Relaxed structures: Mg2AgInS4

In Mg2AgInS4, every Mg atom was replaced by Ca or Cd. Each began in the structure of Mg2AgInS4, and the atoms and the lattice relaxed within its symmetry.

Ca2AgInS4 (Cm), relaxed in PBEsol (VASP):
{"group": "Cm", "cell": {"a": 13.898, "b": 4.516, "c": 8.339, "beta": 126.42}, "sites": [["Ag", "2a", 0.0085, 0, 0.9431], ["Ca", "2a", 0.2973, 0, 0.6541], ["Ca", "2a", 0.3017, 0.5, 0.1601], ["In", "2a", 0.0437, 0.5, 0.5822], ["S", "2a", 0.0507, 0, 0.4356], ["S", "2a", 0.0527, 0.5, 0.8956], ["S", "2a", 0.2876, 0.5, 0.8207], ["S", "2a", 0.3128, 0, 0.3461]]}

Cd2AgInS4 (Cm), held on the lattice of Mg2AgInS4, relaxed in r2SCAN (VASP):
{"group": "Cm", "cell": {"a": 14.784, "b": 4.062, "c": 7.055, "beta": 117.37}, "sites": [["Ag", "2a", 0.4904, 0.5, 0.995], ["Cd", "2a", 0.2275, 0, 0.5648], ["Cd", "2a", 0.245, 0.5, 0.0949], ["In", "2a", 0.481, 0, 0.525], ["S", "2a", 0.169, 0.5, 0.6916], ["S", "2a", 0.178, 0, 0.1823], ["S", "2a", 0.4163, 0, 0.7804], ["S", "2a", 0.4378, 0.5, 0.2936]]}

Cd2AgInS4 (Cm), held on the lattice of Mg2AgInS4, relaxed in PBEsol (VASP):
{"group": "Cm", "cell": {"a": 14.651, "b": 4.056, "c": 7.03, "beta": 117.71}, "sites": [["Ag", "2a", 0.4879, 0.5, 0.9928], ["Cd", "2a", 0.2281, 0, 0.5657], ["Cd", "2a", 0.2439, 0.5, 0.0971], ["In", "2a", 0.4811, 0, 0.5232], ["S", "2a", 0.1714, 0.5, 0.694], ["S", "2a", 0.1763, 0, 0.1818], ["S", "2a", 0.4183, 0, 0.7832], ["S", "2a", 0.4379, 0.5, 0.2896]]}
